Relaxed structures: MgMoO4

In MgMoO4, one Mo atom in 4 was replaced by Fe, Hf or Pb. All runs used one cell of 24 atoms, in which the atoms and the lattice relaxed.

Fe substituting for Mo in MgMoO4 (P2/c), 1 in 4, spin-polarized, relaxed in r2SCAN (doubtful):
24
Lattice="-4.6262 0 -4.8442 4.7158 0 -4.919 -4.671 -5.5956 0.0374" pbc="T T T"
Mo -2.173 -3.817 -8.485
Mg 0.078 -0.961 -8.543
O -5.756 -4.863 -7.797
O -1.291 -2.166 -7.624
O -3.235 -3.36 -6.963
O 1.195 -0.634 -6.864
O -3.422 -0.808 -6.752
Mg -4.636 -4.595 -6.111
Fe -2.279 -1.862 -6.083
O -1.137 -0.808 -5.415
O 3.588 -0.634 -5.377
O -1.324 -3.36 -5.203
O -5.908 -3.387 -5.102
O 1.361 -2.197 -4.641
O -3.268 -2.166 -4.543
O -3.552 -4.958 -4.389
O -8.145 -4.863 -4.295
Mo -2.386 -3.817 -3.682
Mg 0.034 -1.046 -3.661
O -5.723 -4.958 -2.859
O -1.294 -2.197 -2.682
O -3.367 -3.387 -2.145
Mo -2.324 -1.71 -1.202
Mg -4.639 -4.595 -1.137

Fe substituting for Mo in MgMoO4 (P2/c), 1 in 4, spin-polarized, relaxed in PBEsol:
24
Lattice="-4.6266 0 -4.8296 4.7279 0 -4.9152 -4.6773 -5.5909 0.0428" pbc="T T T"
Mo -2.172 -3.808 -8.465
Mg 0.089 -0.965 -8.527
O -5.748 -4.861 -7.779
O -1.29 -2.166 -7.61
O -3.22 -3.356 -6.942
O 1.2 -0.636 -6.842
O -3.422 -0.812 -6.718
Mg -4.628 -4.58 -6.092
Fe -2.275 -1.854 -6.069
O -1.129 -0.812 -5.42
O 3.604 -0.636 -5.382
O -1.331 -3.356 -5.196
O -5.914 -3.375 -5.09
O 1.373 -2.202 -4.624
O -3.261 -2.166 -4.528
O -3.554 -4.956 -4.365
O -8.157 -4.861 -4.273
Mo -2.379 -3.808 -3.673
Mg 0.038 -1.045 -3.654
O -5.724 -4.956 -2.858
O -1.297 -2.202 -2.685
O -3.365 -3.375 -2.133
Mo -2.326 -1.723 -1.197
Mg -4.65 -4.58 -1.131

Fe substituting for Mo in MgMoO4 (P2/c), 1 in 4, spin-polarized, relaxed in r2SCAN+rVV10:
24
Lattice="-4.6119 0 -4.8342 4.6974 0 -4.9052 -4.6546 -5.5729 0.0355" pbc="T T T"
Mo -2.172 -3.804 -8.463
Mg 0.075 -0.957 -8.522
O -5.737 -4.851 -7.778
O -1.287 -2.155 -7.606
O -3.232 -3.344 -6.944
O 1.187 -0.627 -6.849
O -3.413 -0.793 -6.739
Mg -4.625 -4.582 -6.096
Fe -2.274 -1.849 -6.069
O -1.135 -0.793 -5.4
O 3.575 -0.627 -5.36
O -1.316 -3.344 -5.194
O -5.886 -3.371 -5.092
O 1.349 -2.193 -4.626
O -3.261 -2.155 -4.533
O -3.542 -4.944 -4.383
O -8.121 -4.851 -4.29
Mo -2.376 -3.804 -3.676
Mg 0.032 -1.039 -3.652
O -5.703 -4.944 -2.851
O -1.285 -2.193 -2.678
O -3.36 -3.371 -2.142
Mo -2.317 -1.705 -1.2
Mg -4.62 -4.582 -1.137

Hf substituting for Mo in MgMoO4 (P2/c), 1 in 4, spin-polarized, relaxed in r2SCAN:
24
Lattice="-4.7194 0 -5.0506 4.6571 0 -4.9825 -4.6882 -5.7324 -0.0341" pbc="T T T"
Mo -2.322 -3.908 -8.838
Mg -0.055 -0.964 -8.779
O -5.935 -5.01 -8.063
O -1.362 -2.266 -8.016
O -3.436 -3.52 -7.3
O 1.063 -0.711 -6.982
Mg -4.739 -4.727 -6.358
Hf -2.383 -2.032 -6.288
O 3.547 -0.711 -5.526
O -1.02 -0.63 -5.508
O -6.05 -3.491 -5.424
O -1.331 -3.52 -5.275
O 1.313 -2.224 -4.734
O -8.208 -5.01 -4.581
O -3.405 -2.266 -4.56
O -3.569 -5.015 -4.526
Mg -0.023 -1.005 -3.762
Mo -2.444 -3.908 -3.737
O -5.854 -5.015 -3.067
O -1.36 -2.224 -2.791
O -3.373 -3.491 -2.169
O 0.973 -0.63 -2.017
Mo -2.352 -1.78 -1.271
Mg -4.684 -4.727 -1.235

Hf substituting for Mo in MgMoO4 (P2/c), 1 in 4, spin-polarized, relaxed in PBEsol:
24
Lattice="-4.7153 0 -5.0003 4.6961 0 -4.9731 -4.7057 -5.7238 -0.0136" pbc="T T T"
Mo -2.365 -3.914 -8.755
Mg -0.017 -0.954 -8.727
O -5.879 -5.014 -7.978
O -1.338 -2.255 -7.969
O -3.403 -3.52 -7.23
O 1.123 -0.722 -6.955
Mg -4.733 -4.75 -6.24
Hf -2.365 -1.884 -6.24
O 3.559 -0.722 -5.498
O -1.004 -0.646 -5.452
O -6.07 -3.481 -5.358
O -1.327 -3.52 -5.25
O 1.346 -2.239 -4.683
O -8.262 -5.014 -4.529
O -3.553 -4.985 -4.484
O -3.391 -2.255 -4.512
Mo -2.365 -3.914 -3.726
Mg -0.007 -0.988 -3.74
O -5.873 -4.985 -3.023
O -1.36 -2.239 -2.797
O -3.356 -3.481 -2.149
O 0.99 -0.646 -2.028
Mg -4.692 -4.75 -1.267
Mo -2.355 -1.811 -1.253

Hf substituting for Mo in MgMoO4 (P2/c), 1 in 4, spin-polarized, relaxed in r2SCAN+rVV10:
24
Lattice="-4.7021 0 -5.0373 4.6368 0 -4.9664 -4.6695 -5.7128 -0.0355" pbc="T T T"
Mo -2.316 -3.897 -8.812
Mg -0.057 -0.954 -8.753
O -5.913 -5.002 -8.037
O -1.352 -2.262 -7.993
O -3.431 -3.505 -7.282
O 1.053 -0.705 -6.963
Mg -4.722 -4.712 -6.339
Hf -2.376 -2.016 -6.27
O 3.535 -0.705 -5.506
O -1.023 -0.621 -5.486
O -6.023 -3.476 -5.413
O -1.321 -3.505 -5.258
O 1.302 -2.221 -4.716
O -8.177 -5.002 -4.574
O -3.558 -5.004 -4.521
O -3.399 -2.262 -4.547
Mg -0.024 -1.002 -3.751
Mo -2.435 -3.897 -3.728
O -5.83 -5.004 -3.053
O -1.351 -2.221 -2.787
O -3.365 -3.476 -2.16
O 0.974 -0.621 -2.017
Mo -2.343 -1.774 -1.268
Mg -4.666 -4.712 -1.235

Pb substituting for Mo in MgMoO4 (P2/c), 1 in 4, spin-polarized, relaxed in r2SCAN:
24
Lattice="-4.7917 0 -5.0942 4.6462 0 -4.9476 -4.7189 -5.7901 -0.0733" pbc="T T T"
Mo -2.449 -3.996 -8.9
Mg -0.127 -0.975 -8.787
O -6.035 -5.102 -8.072
O -1.43 -2.302 -8.061
O -3.556 -3.578 -7.418
O 1.017 -0.717 -6.962
Mg -4.791 -4.739 -6.383
Pb -2.45 -1.981 -6.313
O -6.128 -3.503 -5.472
O 3.52 -0.717 -5.517
O -1.008 -0.553 -5.465
O -1.345 -3.578 -5.208
O -8.304 -5.102 -4.7
O 1.279 -2.269 -4.74
O -3.471 -2.302 -4.564
O -3.589 -5.079 -4.531
Mg -0.055 -1.064 -3.766
Mo -2.452 -3.996 -3.726
O -5.958 -5.079 -3.147
O -1.388 -2.269 -2.792
O -3.419 -3.503 -2.206
O 0.899 -0.553 -2.067
Mg -4.756 -4.739 -1.295
Mo -2.378 -1.782 -1.292

Pb substituting for Mo in MgMoO4 (P2/c), 1 in 4, spin-polarized, relaxed in PBEsol:
24
Lattice="-4.752 0 -5.0556 4.6776 0 -4.9759 -4.7148 -5.7682 -0.0399" pbc="T T T"
Mo -2.396 -3.981 -8.863
Mg -0.065 -0.945 -8.778
O -1.368 -2.303 -8.081
O -5.942 -5.082 -8.038
O -3.476 -3.554 -7.372
O 1.09 -0.729 -6.984
Mg -4.746 -4.755 -6.322
Pb -2.404 -1.868 -6.29
O 3.532 -0.729 -5.515
O -6.1 -3.498 -5.428
O -0.985 -0.56 -5.434
O -1.332 -3.554 -5.207
O 1.323 -2.272 -4.722
O -8.295 -5.082 -4.621
O -3.569 -5.038 -4.532
O -3.439 -2.303 -4.499
Mg -0.028 -1.052 -3.762
Mo -2.411 -3.981 -3.716
O -5.916 -5.038 -3.072
O -1.379 -2.272 -2.801
O -3.386 -3.498 -2.175
O 0.93 -0.56 -2.089
Mg -4.739 -4.755 -1.281
Mo -2.367 -1.811 -1.274

Pb substituting for Mo in MgMoO4 (P2/c), 1 in 4, spin-polarized, relaxed in r2SCAN+rVV10:
24
Lattice="-4.7683 0 -5.0786 4.6294 0 -4.938 -4.6988 -5.7652 -0.0703" pbc="T T T"
Mo -2.431 -3.979 -8.874
Mg -0.121 -0.966 -8.764
O -6.005 -5.087 -8.044
O -1.414 -2.297 -8.043
O -3.542 -3.559 -7.399
O 1.012 -0.709 -6.949
Mg -4.765 -4.721 -6.362
Pb -2.436 -1.966 -6.295
O -6.094 -3.486 -5.457
O 3.514 -0.709 -5.501
O -1.009 -0.545 -5.445
O -1.33 -3.559 -5.192
O -8.265 -5.087 -4.687
O 1.273 -2.261 -4.727
O -3.575 -5.065 -4.527
O -3.459 -2.297 -4.548
Mg -0.052 -1.058 -3.756
Mo -2.442 -3.979 -3.717
O -5.927 -5.065 -3.126
O -1.377 -2.261 -2.786
O -3.408 -3.486 -2.196
O 0.905 -0.545 -2.067
Mg -4.737 -4.721 -1.291
Mo -2.367 -1.775 -1.287
